Relaxed structures from a DFT study of one Mo atom on free-standing monolayer 1H-MoS2 with Re in place of one Mo

They can include metastable forms and reference structures, such as a clean host or a free molecule. Learned potentials proposed many of the starting structures, and made any amorphous part.

A slab (Mo27ReS54, net moment 1 μB), relaxed in r2SCAN+rVV10:
82
Lattice="14.2758 8.2421 0 -14.2758 8.2421 0 0 0 17" pbc="T T F"
S 3.149 1.84 6.332
S -7.926 4.58 6.317
S 4.748 4.577 6.316
S 7.924 4.579 6.297
S -12.697 7.341 6.31
S -9.529 7.334 6.311
S -6.349 7.32 6.316
S -3.174 7.311 6.325
S -0.001 7.308 6.324
S 3.171 7.312 6.316
S 6.348 7.33 6.311
S 9.521 7.335 6.313
S -7.941 10.072 6.305
S -4.761 10.073 6.298
S -1.587 10.063 6.298
S 1.588 10.068 6.295
S 4.762 10.07 6.305
S 7.944 10.083 6.332
S -3.17 12.824 6.296
S -0.001 12.817 6.291
S 3.175 12.823 6.295
S -1.578 15.571 6.318
S -3.153 1.849 6.402
S -0.047 1.827 6.438
S -1.584 4.541 6.42
S -4.753 4.576 6.35
S 1.576 4.564 6.351
Mo 0.001 10.987 7.849
Mo 1.586 13.733 7.849
Mo -4.778 2.762 7.916
Mo 1.593 2.759 7.918
Mo -6.352 5.498 7.888
Mo -3.197 5.513 7.916
Mo 0.031 5.507 7.909
Mo 3.175 5.49 7.889
Mo 6.345 5.493 7.863
Mo -11.113 8.242 7.877
Mo -7.938 8.245 7.865
Mo -1.587 8.247 7.872
Mo 1.588 8.249 7.864
Mo 4.757 8.241 7.865
Mo 7.931 8.241 7.876
Mo 11.123 8.205 7.879
Mo -4.765 8.252 7.865
Mo -9.515 10.987 7.872
Mo -6.348 10.991 7.854
Mo -3.17 10.992 7.851
Mo 3.169 10.991 7.853
Mo 6.335 10.988 7.873
Mo -4.763 13.73 7.854
Mo -1.58 13.731 7.86
Mo 4.753 13.738 7.862
Re -0.003 16.42 7.864
Mo -1.606 2.746 7.992
S 4.771 4.577 9.43
S -9.522 7.324 9.423
S -6.353 7.341 9.427
S 3.175 7.334 9.427
S 6.341 7.322 9.423
S 9.513 7.3 9.421
S -3.189 7.371 9.438
S 0.013 7.365 9.436
S -11.081 10.069 9.447
S -7.924 10.074 9.421
S -4.759 10.087 9.412
S -1.585 10.085 9.413
S 1.586 10.083 9.412
S 4.744 10.073 9.419
S 7.899 10.066 9.444
S -6.345 12.816 9.414
S -3.172 12.818 9.41
S 0.005 12.809 9.41
S 3.166 12.82 9.411
S 6.327 12.822 9.429
S 1.573 15.549 9.413
S -1.561 15.551 9.431
S -4.783 4.594 9.469
S 1.604 4.588 9.476
S -1.591 4.783 9.623
S 11.017 9.991 9.577
S 0.124 1.714 9.685
Mo -1.551 2.771 10.709

A slab (Mo27ReS54, net moment 1 μB), relaxed in r2SCAN+rVV10:
82
Lattice="14.2758 8.2421 0 -14.2758 8.2421 0 0 0 17" pbc="T T F"
S 0 1.872 6.398
S -7.945 4.586 6.388
S -4.762 4.572 6.38
S -1.595 4.589 6.369
S 1.594 4.588 6.37
S 4.76 4.572 6.381
S 7.941 4.585 6.388
S -9.547 7.33 6.42
S -6.352 7.328 6.375
S -3.173 7.338 6.371
S -0.001 7.339 6.374
S 3.171 7.338 6.371
S 6.348 7.328 6.375
S 9.541 7.33 6.417
S -11.1 10.049 6.416
S -7.937 10.076 6.386
S -4.757 10.085 6.381
S -1.577 10.094 6.399
S 1.575 10.095 6.4
S 4.754 10.085 6.381
S 7.934 10.076 6.385
S 11.098 10.051 6.414
S -3.148 12.843 6.427
S 3.144 12.845 6.43
S 0 12.849 6.477
S -1.557 15.577 6.51
S 1.548 15.581 6.521
Re -0.011 0.1 7.91
Mo -1.61 2.775 7.937
Mo 1.609 2.776 7.938
Mo -6.346 5.497 7.935
Mo -3.177 5.507 7.928
Mo -0.001 5.505 7.926
Mo 3.175 5.508 7.929
Mo 6.343 5.497 7.935
Mo -7.924 8.245 7.944
Mo -4.761 8.245 7.929
Mo -1.589 8.247 7.936
Mo 1.586 8.247 7.936
Mo 4.758 8.246 7.929
Mo 7.922 8.245 7.943
Mo -6.347 10.991 7.939
Mo 6.345 10.992 7.94
Mo -4.764 2.749 7.952
Mo 4.762 2.749 7.953
Mo -9.513 5.493 7.969
Mo 9.51 5.493 7.967
Mo -11.093 8.238 8.022
Mo 11.09 8.237 8.017
Mo -3.179 10.985 7.953
Mo -0.001 10.987 7.986
Mo 3.176 10.985 7.955
Mo -1.597 13.72 8.04
Mo 1.593 13.721 8.045
S -3.182 1.861 9.528
S 0 1.904 9.519
S 3.18 1.863 9.531
S -7.915 4.574 9.504
S -4.759 4.591 9.492
S -1.593 4.609 9.487
S 1.591 4.61 9.488
S 4.757 4.592 9.493
S 7.913 4.574 9.504
S -9.462 7.325 9.529
S -6.335 7.326 9.491
S -3.177 7.332 9.487
S -0.001 7.328 9.488
S 3.175 7.333 9.488
S 6.333 7.326 9.491
S 9.462 7.324 9.527
S -7.924 10.077 9.501
S -4.771 10.063 9.496
S -1.599 10.056 9.514
S 1.596 10.056 9.515
S 4.769 10.064 9.497
S 7.923 10.077 9.501
S -3.216 12.776 9.539
S 3.214 12.775 9.541
S -0.003 12.788 9.584
S -12.395 7.164 9.845
S 12.405 7.169 9.827
Mo 0.004 16.364 10.631

A slab (Mo27ReS54, net moment 5 μB), relaxed in r2SCAN+rVV10:
82
Lattice="14.2758 8.2421 0 -14.2758 8.2421 0 0 0 17" pbc="T T F"
S -3.184 1.838 5.994
S -0.001 1.804 6.033
S 3.181 1.837 5.994
S -7.941 4.584 6.001
S -4.765 4.584 5.993
S -1.588 4.567 5.999
S 1.585 4.567 5.999
S 4.762 4.584 5.993
S 7.939 4.583 6.001
S -9.515 7.329 5.996
S -6.344 7.329 5.993
S -3.174 7.322 5.992
S -0.001 7.317 5.996
S 3.171 7.321 5.992
S 6.342 7.328 5.993
S 9.513 7.329 5.996
S -7.922 10.077 5.995
S -4.751 10.079 5.999
S -1.591 10.066 5.997
S 1.589 10.066 5.997
S 4.749 10.079 5.999
S 7.92 10.077 5.995
S -3.158 12.829 6.018
S -0.001 12.819 6.023
S 3.157 12.829 6.018
S -1.567 15.574 6.049
S 1.566 15.573 6.048
Mo -4.769 2.755 7.549
Mo 4.767 2.755 7.549
Mo -6.348 5.498 7.55
Mo -3.174 5.492 7.549
Mo 3.172 5.492 7.549
Mo 6.346 5.498 7.55
Mo -4.757 8.242 7.55
Mo -1.59 8.233 7.55
Mo 1.588 8.233 7.549
Mo 4.755 8.241 7.549
Mo -11.077 8.26 7.548
Mo 11.073 8.26 7.547
Mo -0.001 10.965 7.547
Re 0.001 0.005 7.589
Mo -1.605 2.745 7.561
Mo 1.602 2.744 7.561
Mo -9.52 5.503 7.561
Mo -0.001 5.485 7.552
Mo 9.518 5.503 7.561
Mo -7.926 8.244 7.55
Mo 7.924 8.243 7.55
Mo -6.34 10.992 7.552
Mo -3.17 10.989 7.562
Mo 3.168 10.989 7.561
Mo 6.337 10.992 7.552
Mo -1.579 13.722 7.589
Mo 1.577 13.723 7.59
S -0.001 1.831 9.115
S 3.192 1.842 9.114
S -7.93 4.581 9.107
S -4.764 4.585 9.105
S -1.591 4.578 9.109
S 1.589 4.577 9.108
S 4.762 4.585 9.105
S 7.928 4.581 9.107
S -12.693 7.345 9.14
S -9.505 7.335 9.114
S -6.343 7.328 9.105
S -3.175 7.321 9.105
S -0.001 7.319 9.103
S 3.172 7.321 9.105
S 6.34 7.327 9.105
S 9.503 7.335 9.114
S 12.692 7.346 9.14
S -7.924 10.077 9.104
S -4.759 10.071 9.109
S -1.589 10.055 9.111
S 1.587 10.055 9.111
S 4.757 10.071 9.108
S 7.921 10.077 9.104
S 11.081 10.084 9.114
S -3.182 12.816 9.129
S 3.18 12.815 9.129
S -0.001 12.796 9.165
Mo -0.002 14.652 11.008

A slab (Mo27ReS54, net moment 3 μB), relaxed in r2SCAN+rVV10:
82
Lattice="14.2758 8.2421 0 -14.2758 8.2421 0 0 0 17" pbc="T T F"
S 9.009 7.089 6.583
S 12.251 7.249 6.683
S -3.146 1.941 6.806
S 7.842 10.079 6.842
S -7.916 4.599 6.949
S -4.754 4.627 6.895
S -1.545 4.739 6.88
S 6.096 7.25 6.864
S -3.163 7.388 6.945
S 4.708 10.069 6.925
S -6.482 12.703 6.913
S -3.197 12.818 6.915
S 1.573 4.532 7.026
S 4.674 4.514 6.985
S -9.425 7.31 7.037
S -6.308 7.343 6.97
S 3.07 7.307 6.956
S -0.007 7.373 6.968
S -7.953 10.034 7.01
S -4.767 10.089 6.959
S -1.576 10.132 6.957
S 1.571 10.116 6.962
S 3.218 12.833 7.02
S 0.051 12.931 7.005
S 0.085 1.726 7.076
S -12.501 7.32 7.145
S -11.063 10.021 7.097
Mo 10.409 8.133 8.062
Mo 9.377 5.453 8.384
Mo 7.69 8.175 8.353
Mo 12.694 8.795 8.371
Mo 9.489 10.996 8.375
Mo -1.565 3.042 8.484
Mo -6.302 5.491 8.5
Mo -3.161 5.543 8.483
Mo 3.13 5.498 8.549
Mo 6.253 5.465 8.486
Mo -0.004 5.552 8.543
Mo 4.657 8.225 8.484
Mo -4.731 8.27 8.52
Mo -1.588 8.295 8.516
Mo 1.55 8.282 8.526
Mo -6.369 10.96 8.529
Mo -3.185 11.035 8.498
Mo 0.007 11.049 8.519
Mo 3.185 10.977 8.523
Mo 6.331 10.976 8.455
Mo -1.611 13.822 8.462
Mo 1.639 2.754 8.644
Mo -9.438 5.469 8.571
Mo -7.849 8.22 8.578
Mo -9.5 10.974 8.6
Mo 1.711 13.732 8.645
Mo -10.895 8.19 8.693
Re -13.653 8.179 8.923
S 11.102 9.94 9.844
S 9.306 7.29 9.907
S 7.919 10.019 9.935
S -4.726 4.513 10.009
S 7.881 4.576 10.03
S 6.232 7.31 10.021
S 4.773 10.049 10.046
S -3.22 12.927 9.983
S 1.579 4.622 10.139
S 4.735 4.599 10.108
S -1.612 4.705 10.13
S -6.249 7.296 10.097
S -3.161 7.359 10.067
S -0.019 7.39 10.092
S 3.116 7.35 10.086
S -7.884 10.061 10.136
S -4.737 10.108 10.077
S -1.595 10.14 10.064
S 1.572 10.112 10.08
S 3.277 12.731 10.135
S 6.428 12.757 10.069
S -0.031 12.862 10.072
S 0.008 1.939 10.155
S -9.307 7.254 10.193
S -11.018 10.092 10.211
S -1.256 15.552 10.152
S -12.28 7.134 10.417

A slab (Mo27ReS54, net moment 3 μB), relaxed in r2SCAN+rVV10:
82
Lattice="14.2758 8.2421 0 -14.2758 8.2421 0 0 0 17" pbc="T T F"
S -1.605 15.262 5.812
Mo 12.665 8.045 7.673
S -0.049 1.681 7.947
S -3.172 7.323 7.935
S 0.001 7.325 7.936
S 11.135 9.979 7.939
S -1.587 10.106 7.932
S 1.582 10.101 7.946
S -1.579 4.533 7.958
S -4.763 4.559 7.955
S 1.589 4.554 7.96
S 4.763 4.575 7.979
S 7.928 4.588 7.986
S -12.7 7.337 8.047
S -9.531 7.334 7.994
S -6.349 7.336 7.958
S 3.174 7.33 7.959
S 6.349 7.328 7.993
S 9.506 7.324 8.037
S -11.099 10.065 8.006
S -7.936 10.078 7.976
S -4.752 10.104 7.95
S 4.76 10.077 7.973
S 7.921 10.056 7.997
S 3.171 12.836 7.981
S 6.338 12.822 7.972
S -3.155 12.919 7.962
S -0.017 12.912 7.956
Mo -1.578 2.701 9.531
Mo 4.763 2.749 9.545
Mo -9.512 5.498 9.541
Mo -6.34 5.499 9.512
Mo -3.169 5.483 9.494
Mo 0.001 5.488 9.497
Mo 3.166 5.497 9.519
Mo 6.336 5.495 9.545
Mo -7.926 8.245 9.531
Mo 4.748 8.245 9.53
Mo -4.747 8.254 9.498
Mo -1.586 8.254 9.483
Mo 1.576 8.254 9.498
Mo -6.342 10.992 9.524
Mo -3.155 11.031 9.497
Mo -0.013 11.026 9.494
Mo 3.167 10.996 9.52
Mo 6.342 10.994 9.536
Mo 9.515 10.983 9.535
Mo -1.581 13.874 9.5
Mo 1.594 2.754 9.558
Mo 9.509 5.496 9.553
Mo -11.094 8.237 9.583
Mo 7.911 8.236 9.58
Mo 1.588 13.74 9.551
Re -14.159 8.277 9.67
Mo 10.997 8.268 9.673
S -3.161 7.329 11.043
S -0.011 7.334 11.045
S -1.585 10.091 11.042
S 3.186 1.847 11.119
S -3.187 1.888 11.142
S 0.024 1.868 11.136
S -7.917 4.588 11.086
S -4.756 4.588 11.066
S -1.583 4.572 11.05
S 1.583 4.6 11.08
S 4.745 4.587 11.093
S -9.487 7.322 11.109
S -6.319 7.335 11.067
S 3.147 7.337 11.069
S 6.307 7.323 11.109
S 12.717 7.39 11.102
S -7.916 10.074 11.09
S -4.729 10.089 11.057
S 1.56 10.089 11.056
S 4.745 10.078 11.084
S 7.925 10.092 11.106
S -6.352 12.803 11.097
S 3.176 12.808 11.092
S -3.126 12.864 11.059
S -0.04 12.854 11.059
S 9.446 7.266 11.188
S 1.637 15.514 11.178

A slab (Mo27ReS54, net moment 1 μB), relaxed in r2SCAN+rVV10:
82
Lattice="14.2758 8.2421 0 -14.2758 8.2421 0 0 0 17" pbc="T T F"
S -0.012 1.898 5.823
S -3.251 12.784 5.813
S -4.749 4.544 5.945
S -1.587 4.584 5.908
S 1.606 4.602 5.892
S 4.775 4.586 5.911
S 7.921 4.576 5.905
S -12.637 7.324 5.866
S -9.492 7.308 5.922
S -6.34 7.294 5.932
S -3.166 7.308 5.917
S 0.024 7.329 5.915
S 3.202 7.339 5.934
S 6.382 7.339 5.944
S 9.587 7.339 5.942
S -4.772 10.038 5.892
S 11.122 10.018 5.941
S -11.074 10.072 5.882
S -7.922 10.053 5.908
S -1.564 10.055 5.895
S 1.605 10.066 5.935
S 0.051 12.775 5.859
S -1.507 15.554 5.9
S 4.776 10.078 5.958
S 7.956 10.061 5.959
S 3.177 12.823 5.951
S 6.355 12.802 5.956
Re 0.098 0.08 7.332
Mo -1.608 13.625 7.329
Mo 1.596 2.753 7.418
Mo -11.085 8.241 7.444
Mo -3.179 10.97 7.421
Mo -4.752 13.724 7.448
Mo -1.574 2.743 7.45
Mo -9.513 5.494 7.504
Mo -6.33 5.475 7.503
Mo -3.16 5.482 7.481
Mo 0.015 5.492 7.46
Mo 3.187 5.493 7.47
Mo 6.357 5.491 7.477
Mo -7.923 8.23 7.482
Mo -4.753 8.226 7.472
Mo -1.575 8.232 7.465
Mo 1.602 8.239 7.489
Mo 4.784 8.241 7.503
Mo 7.985 8.231 7.503
Mo 11.233 8.173 7.501
Mo -9.504 10.987 7.456
Mo -6.34 10.977 7.456
Mo 0.002 10.985 7.466
Mo 3.173 10.993 7.506
Mo 6.365 10.979 7.517
Mo 9.551 10.955 7.506
Mo 1.559 13.761 7.47
S 0.013 1.814 8.955
S 3.176 1.835 8.995
S -1.565 4.566 9.02
S 1.596 4.559 9.008
S 4.769 4.568 9.025
S -9.528 7.336 9.041
S -6.332 7.321 9.042
S -3.16 7.321 9.028
S 0.006 7.315 9.029
S 3.188 7.313 9.043
S 9.619 7.288 9.039
S 11.182 10.009 9.044
S -7.923 10.074 9.022
S -4.746 10.071 9.009
S -1.598 10.069 9.004
S 1.576 10.075 9.045
S -6.329 12.809 9.016
S -3.171 12.808 8.965
S 3.146 12.845 9.043
S -7.922 4.575 9.065
S -4.728 4.557 9.054
S 6.383 7.312 9.05
S 4.765 10.07 9.065
S 7.968 10.052 9.069
S -0.057 12.891 9.062
S 1.441 15.596 9.054
Mo -0.967 15.182 9.326
S 12.425 7.459 11.187

A slab (Mo27ReS54, net moment 3 μB), relaxed in r2SCAN+rVV10:
82
Lattice="14.2758 8.2421 0 -14.2758 8.2421 0 0 0 17" pbc="T T F"
S 1.876 15.391 6.714
S -0.018 2.124 6.758
S 12.463 7.206 6.786
S -3.187 1.84 6.937
S 3.167 1.828 6.936
S -4.762 4.582 6.896
S -1.614 4.627 6.91
S 1.596 4.629 6.902
S 4.75 4.575 6.896
S 7.913 4.572 6.892
S -9.462 7.314 6.907
S -6.332 7.32 6.889
S -3.176 7.346 6.889
S -0.006 7.347 6.891
S 3.168 7.341 6.889
S 6.328 7.316 6.889
S 9.468 7.323 6.907
S -7.937 10.073 6.894
S -4.775 10.07 6.889
S -1.59 10.08 6.898
S 1.584 10.073 6.895
S 4.771 10.062 6.889
S 7.928 10.071 6.897
S -3.206 12.789 6.903
S 0.001 12.817 6.938
S 3.205 12.772 6.911
S 6.361 12.808 6.89
Re -14.213 8.237 7.429
Mo -4.761 8.246 8.448
Mo 4.756 8.239 8.449
Mo 4.759 2.747 8.458
Mo -4.773 2.756 8.463
Mo -1.618 2.814 8.482
Mo 1.588 2.823 8.474
Mo -6.34 5.492 8.452
Mo -3.191 5.53 8.454
Mo -0.006 5.535 8.458
Mo 3.176 5.523 8.452
Mo 6.331 5.489 8.451
Mo 9.484 5.479 8.458
Mo -11.044 8.205 8.475
Mo -7.899 8.239 8.452
Mo 7.896 8.235 8.455
Mo 11.028 8.237 8.481
Mo -1.591 8.255 8.452
Mo 1.582 8.251 8.452
Mo -6.357 10.986 8.451
Mo -3.197 10.972 8.454
Mo 0.001 10.982 8.461
Mo 3.191 10.956 8.454
Mo 6.35 10.983 8.453
Mo -1.641 13.685 8.477
Mo 1.638 13.695 8.48
Mo 4.796 13.713 8.458
Mo -14.222 8.237 9.673
S -3.2 1.847 10.013
S 3.175 1.834 10
S -4.765 4.59 10.016
S 1.603 4.65 10.016
S 4.752 4.581 10.011
S 7.906 4.568 10.014
S -1.621 4.653 10.016
S -9.44 7.311 10.012
S -6.328 7.322 10.011
S 3.171 7.343 10.01
S 6.322 7.316 10.012
S 9.442 7.316 10.019
S -3.179 7.351 10.013
S -0.005 7.353 10.015
S -7.931 10.072 10.013
S -4.778 10.066 10.011
S -1.595 10.074 10.013
S 1.589 10.067 10.016
S 4.772 10.056 10.012
S 7.919 10.07 10.015
S -3.223 12.771 10.019
S -0.001 12.805 10.007
S 3.222 12.755 10.012
S 6.366 12.806 10.017
S -0.016 2.194 10.241
S 12.401 7.169 10.213
S 1.935 15.358 10.286

A slab (Mo27ReS54, net moment 3 μB), relaxed in r2SCAN+rVV10:
82
Lattice="14.2758 8.2421 0 -14.2758 8.2421 0 0 0 17" pbc="T T F"
S -0.183 2.448 6.624
S 2.028 15.102 6.623
S 2.963 1.711 6.838
S 4.718 4.573 6.938
S 1.549 4.773 6.927
S -9.368 7.198 6.927
S -7.957 10.043 6.938
S 7.933 4.581 6.98
S -6.313 7.294 7.02
S 6.338 7.319 7.008
S -0.039 7.394 7.04
S 3.159 7.371 7.02
S -4.769 10.073 7.008
S -1.602 10.082 7.05
S 7.929 10.057 7.05
S 6.383 12.755 7.04
Re 0.792 0.458 7.08
S -4.771 4.574 7.065
S -1.689 4.711 7.055
S 9.552 7.342 7.052
S -3.194 7.357 7.055
S 4.774 10.04 7.055
S 1.575 10.066 7.065
S 11.069 10.08 7.059
S 3.235 12.667 7.054
S -3.142 12.845 7.052
S -0.013 12.789 7.059
S 12.92 7.46 7.216
Mo 4.674 2.699 8.434
Mo 1.449 2.923 8.383
Mo -11.021 8.036 8.382
Mo 3.151 5.511 8.526
Mo 6.315 5.461 8.522
Mo -7.928 8.216 8.526
Mo -6.389 10.982 8.522
Mo -1.654 2.84 8.567
Mo -6.351 5.478 8.607
Mo -3.223 5.548 8.633
Mo 9.506 5.489 8.573
Mo -0.03 5.568 8.577
Mo 1.568 8.246 8.608
Mo 4.762 8.215 8.591
Mo 7.917 8.215 8.586
Mo -4.781 8.26 8.591
Mo -1.616 8.27 8.619
Mo 11.105 8.267 8.646
Mo 3.192 10.92 8.633
Mo -3.203 10.992 8.586
Mo -0.018 10.976 8.621
Mo 6.353 10.951 8.618
Mo 9.496 10.982 8.621
Mo 1.632 13.633 8.567
Mo -1.564 13.727 8.646
Mo 4.806 13.675 8.576
Mo 14.197 8.198 9.116
S 3.038 1.755 9.876
S 4.713 4.488 10.036
S -8.033 10.08 10.036
S 1.574 4.602 10.083
S 7.885 4.553 10.09
S -9.504 7.306 10.083
S -6.376 7.342 10.132
S 3.17 7.292 10.133
S 6.332 7.255 10.123
S 9.478 7.306 10.146
S -4.828 10.099 10.123
S -3.21 12.798 10.147
S -3.184 1.864 10.173
S -0.016 2.03 10.167
S -4.788 4.578 10.184
S -1.618 4.639 10.154
S -3.214 7.374 10.182
S -0.022 7.351 10.17
S 1.57 10.05 10.184
S 4.779 10.014 10.182
S 7.925 10.027 10.17
S -1.63 10.093 10.17
S 0.022 12.796 10.172
S 3.208 12.765 10.154
S 6.355 12.79 10.17
S 1.749 15.457 10.167
S 12.461 7.195 10.377

A slab (Mo27ReS54, net moment 3 μB), relaxed in r2SCAN+rVV10:
82
Lattice="14.2758 8.2421 0 -14.2758 8.2421 0 0 0 17" pbc="T T F"
S 0.03 2.026 6.898
S 7.795 4.526 6.932
S -4.716 4.551 6.94
S -1.585 4.632 6.947
S 4.688 4.577 6.94
S 1.568 4.825 6.869
S -9.367 7.235 6.887
S -6.309 7.277 6.935
S -3.171 7.337 6.936
S 6.309 7.301 6.934
S 9.431 7.271 6.947
S -0.03 7.43 6.934
S 3.161 7.408 6.937
S -7.99 10.039 6.941
S -4.846 10.008 6.937
S 4.803 10.045 6.936
S 7.958 10.034 6.942
S -1.624 10.115 6.944
S 1.565 10.131 6.946
S -3.441 12.677 6.858
S 3.344 12.714 6.874
S 6.437 12.76 6.933
S -1.806 15.409 6.902
S 1.802 15.436 6.904
S 3.086 1.839 7.013
S 11.118 10.042 6.951
S -0.053 12.93 7.017
Re 1.026 0.686 8.497
Mo 4.717 2.747 8.5
Mo -1.604 2.793 8.499
Mo 1.526 3.152 8.5
Mo 9.36 5.405 8.5
Mo -6.292 5.453 8.5
Mo -3.16 5.517 8.5
Mo 6.261 5.476 8.499
Mo -0.008 5.626 8.5
Mo 3.143 5.594 8.5
Mo -10.846 8.085 8.5
Mo -7.885 8.192 8.5
Mo -4.769 8.203 8.5
Mo 4.763 8.248 8.5
Mo 7.887 8.201 8.5
Mo 11.006 8.213 8.5
Mo -1.616 8.295 8.5
Mo 1.567 8.314 8.5
Mo -6.427 10.943 8.499
Mo -3.289 10.932 8.5
Mo -0.036 11.027 8.5
Mo 3.228 10.956 8.5
Mo 6.391 10.95 8.5
Mo 9.543 10.961 8.5
Mo -2.039 13.544 8.5
Mo 1.895 13.557 8.5
Mo 4.875 13.664 8.5
Mo -0.109 15.076 8.499
S 3.087 1.841 9.985
S 11.119 10.041 10.049
S -0.053 12.931 9.984
S 0.031 2.022 10.098
S 7.795 4.526 10.067
S -4.716 4.551 10.059
S -1.585 4.631 10.052
S 4.689 4.577 10.059
S 1.568 4.824 10.131
S -9.367 7.235 10.113
S -6.309 7.278 10.064
S -3.171 7.337 10.063
S 6.309 7.301 10.065
S 9.431 7.271 10.052
S -0.03 7.43 10.066
S 3.161 7.408 10.063
S -7.99 10.039 10.058
S -4.846 10.008 10.063
S 4.803 10.045 10.064
S 7.958 10.034 10.058
S -1.624 10.115 10.056
S 1.565 10.13 10.055
S -3.441 12.676 10.142
S 3.344 12.715 10.127
S 6.437 12.76 10.068
S -1.805 15.409 10.098
S 1.801 15.439 10.095

A slab (Mo27ReS54, net moment 3 μB), relaxed in r2SCAN+rVV10:
82
Lattice="14.2758 8.2421 0 -14.2758 8.2421 0 0 0 17" pbc="T T F"
S 0.342 12.612 6.709
S 12.694 7.665 6.794
S -3.455 12.665 6.775
S 3.163 1.831 6.939
S -3.202 1.903 6.943
S 0.017 1.896 6.946
S -7.918 4.571 6.939
S -4.767 4.607 6.938
S -1.592 4.607 6.938
S 1.584 4.598 6.939
S 4.741 4.566 6.938
S 7.866 4.569 6.945
S -9.537 7.325 6.941
S -6.375 7.32 6.939
S -3.182 7.333 6.943
S 0 7.326 6.94
S 3.193 7.308 6.939
S 6.347 7.322 6.942
S -4.81 10.025 6.942
S 1.636 10.008 6.949
S -7.959 10.062 6.938
S 4.784 10.056 6.936
S 7.932 10.079 6.941
S 3.241 12.804 6.948
S 9.512 7.333 6.966
S -1.588 10.071 6.968
S 1.549 15.569 6.987
Mo -1.532 13.716 7.389
Re 0.007 0.119 8.5
Mo 4.742 2.74 8.5
Mo -4.774 2.789 8.5
Mo -1.588 2.793 8.5
Mo 1.591 2.78 8.5
Mo -9.489 5.49 8.5
Mo -6.353 5.499 8.5
Mo -3.18 5.51 8.5
Mo -0.004 5.506 8.5
Mo 3.173 5.488 8.5
Mo 6.309 5.485 8.5
Mo 9.445 5.476 8.5
Mo -11.12 8.244 8.5
Mo -7.957 8.238 8.5
Mo -4.793 8.22 8.5
Mo -1.587 8.238 8.5
Mo 1.611 8.204 8.5
Mo 4.772 8.232 8.5
Mo 7.927 8.249 8.5
Mo 11.082 8.328 8.5
Mo -3.241 10.936 8.5
Mo 0.063 10.943 8.5
Mo -6.386 10.968 8.5
Mo 3.216 10.959 8.5
Mo 6.353 10.984 8.5
Mo 1.64 13.682 8.5
Mo -1.532 13.716 9.61
S 9.512 7.333 10.034
S -1.588 10.071 10.032
S 1.549 15.569 10.013
S 3.163 1.831 10.061
S -3.202 1.903 10.057
S 0.017 1.896 10.054
S -7.918 4.571 10.061
S -4.766 4.607 10.062
S -1.592 4.607 10.062
S 1.584 4.598 10.061
S 4.741 4.566 10.063
S 7.866 4.569 10.055
S -9.537 7.326 10.059
S -6.375 7.32 10.061
S -3.182 7.333 10.057
S 0 7.326 10.06
S 3.193 7.308 10.062
S 6.347 7.322 10.059
S -4.81 10.025 10.058
S 1.636 10.008 10.051
S -7.959 10.062 10.062
S 4.784 10.056 10.064
S 7.932 10.079 10.06
S 3.241 12.804 10.052
S 12.694 7.664 10.205
S -3.454 12.665 10.225
S 0.342 12.613 10.291

A slab (Mo27ReS54, net moment 3 μB), relaxed in r2SCAN+rVV10:
82
Lattice="14.2758 8.2421 0 -14.2758 8.2421 0 0 0 17" pbc="T T F"
S 9.445 7.264 5.813
S 1.638 15.513 5.823
S 3.186 1.847 5.882
S -3.187 1.887 5.859
S 0.024 1.867 5.866
S -7.918 4.587 5.915
S -4.756 4.587 5.935
S -1.583 4.571 5.95
S 1.583 4.598 5.921
S 4.745 4.586 5.908
S -9.487 7.321 5.892
S -6.32 7.334 5.934
S 3.146 7.336 5.932
S 6.307 7.321 5.892
S 12.715 7.39 5.9
S -7.917 10.073 5.911
S -4.729 10.088 5.944
S 1.56 10.088 5.945
S 4.745 10.077 5.916
S 7.925 10.091 5.895
S -6.353 12.802 5.905
S 3.176 12.807 5.908
S -3.127 12.863 5.942
S -0.041 12.854 5.941
S -3.161 7.328 5.958
S -0.012 7.333 5.956
S -1.585 10.09 5.959
Re -14.158 8.275 7.332
Mo 10.994 8.268 7.328
Mo 1.594 2.753 7.443
Mo 9.509 5.495 7.448
Mo -11.094 8.236 7.418
Mo 7.91 8.235 7.421
Mo -1.578 2.7 7.469
Mo 4.763 2.749 7.456
Mo -9.513 5.497 7.46
Mo -6.34 5.499 7.489
Mo -3.169 5.482 7.506
Mo 0.001 5.487 7.503
Mo 3.165 5.496 7.482
Mo 6.336 5.494 7.456
Mo -7.926 8.245 7.47
Mo 4.747 8.244 7.471
Mo -4.747 8.253 7.503
Mo -1.586 8.253 7.517
Mo 1.575 8.253 7.503
Mo -6.342 10.991 7.477
Mo -3.156 11.03 7.504
Mo -0.014 11.025 7.506
Mo 3.167 10.995 7.481
Mo 6.341 10.993 7.464
Mo 9.514 10.982 7.466
Mo 1.587 13.739 7.45
Mo -1.582 13.872 7.501
S -1.579 4.532 9.043
S -4.763 4.558 9.045
S 1.589 4.553 9.04
S 4.762 4.574 9.022
S 7.928 4.587 9.016
S -12.699 7.336 8.955
S -9.531 7.333 9.007
S -6.349 7.335 9.043
S 3.174 7.329 9.042
S 6.348 7.327 9.008
S 9.506 7.323 8.965
S -11.099 10.064 8.995
S -7.936 10.077 9.025
S 4.759 10.076 9.028
S 7.92 10.055 9.003
S 3.17 12.835 9.019
S 6.338 12.821 9.028
S -3.155 12.917 9.04
S -0.018 12.91 9.045
S -0.05 1.678 9.055
S -3.172 7.322 9.065
S 0.001 7.324 9.065
S 11.134 9.979 9.061
S -4.752 10.103 9.051
S -1.587 10.105 9.069
S 1.582 10.1 9.054
Mo 12.663 8.044 9.326
S -1.604 15.263 11.187
